Relaxed structures: P63/mmc Ti(10-10) on Fm-3m TiN(100)

2 cells of Ti(10-10) on 3 of TiN(100), with [1-210] along [011]; the film is strained by +2.1% and −3.2% in the plane and −0.1% along its normal. The learned potential PET-MAD placed the film on the substrate, for up to three pairs of terminations. DFT then relaxed up to 6 Å on each side of the interface, with the rest of the substrate held and the rest of the film rigid, and the same atoms of each slab alone.

The interface (N18Ti38), relaxed in r2SCAN+rVV10:
56
Lattice="2.9929 0 0 0 8.9787 0 0 0 38.4" pbc="T T F"
N 0.001 0 7.538
N 0.001 2.993 7.538
N 0.001 5.985 7.538
Ti 1.496 1.494 7.72
Ti 1.496 4.487 7.72
Ti 1.496 7.48 7.72
N 1.496 1.495 9.701
Ti 2.991 2.991 9.721
N 1.496 4.488 9.701
Ti 2.991 5.984 9.721
N 1.496 7.481 9.701
Ti 2.991 8.977 9.721
Ti 1.494 1.496 11.801
N 2.992 2.992 11.831
Ti 1.494 4.489 11.801
N 2.992 5.984 11.831
Ti 1.494 7.482 11.801
N 2.992 8.977 11.831
Ti 2.991 0.025 13.941
N 1.495 1.511 13.933
Ti 2.991 2.99 13.924
N 1.495 4.472 13.928
Ti 2.991 5.961 13.937
N 1.495 7.484 13.887
Ti 1.495 7.481 15.916
N 2.991 0 16.017
N 2.992 5.984 16.008
Ti 1.495 1.475 16.09
N 2.992 2.99 16.105
Ti 1.495 4.507 16.079
Ti 2.992 6.099 18.047
N 1.496 4.571 18.15
Ti 2.992 8.866 18.061
N 1.496 1.401 18.17
Ti 2.992 2.999 18.269
N 1.497 7.359 19.226
Ti 1.497 5.011 20.12
Ti 1.497 1.069 20.157
Ti 0.001 7.489 20.676
Ti 0.003 3.026 21.251
Ti 2.993 0.724 22.707
Ti 2.992 5.293 22.706
Ti 1.497 7.496 23.419
Ti 1.498 3.005 23.602
Ti 1.496 0.759 25.254
Ti 1.496 5.248 25.254
Ti 0.001 3.003 26.049
Ti 0.001 7.492 26.049
Ti 2.975 0.763 27.78
Ti 2.975 5.252 27.78
Ti 1.483 3.006 28.542
Ti 1.483 7.496 28.542
Ti 1.468 0.759 30.188
Ti 1.468 5.248 30.188
Ti 2.967 3.006 30.959
Ti 2.967 7.495 30.959

The strained slab of P63/mmc Ti(10-10) alone (Ti20), relaxed in r2SCAN+rVV10:
20
Lattice="2.9929 0 0 0 8.9787 0 0 0 24" pbc="T T F"
Ti 1.59 0.749 6.574
Ti 1.588 5.238 6.574
Ti 0.105 2.994 7.388
Ti 0.104 7.483 7.388
Ti 0.063 0.75 9.065
Ti 0.063 5.239 9.064
Ti 1.571 2.995 9.867
Ti 1.571 7.484 9.866
Ti 1.566 0.75 11.602
Ti 1.566 5.239 11.602
Ti 0.071 2.994 12.396
Ti 0.071 7.484 12.396
Ti 0.051 0.754 14.127
Ti 0.051 5.243 14.127
Ti 1.552 2.998 14.889
Ti 1.552 7.487 14.889
Ti 1.538 0.75 16.536
Ti 1.538 5.239 16.536
Ti 0.044 2.997 17.307
Ti 0.044 7.486 17.307
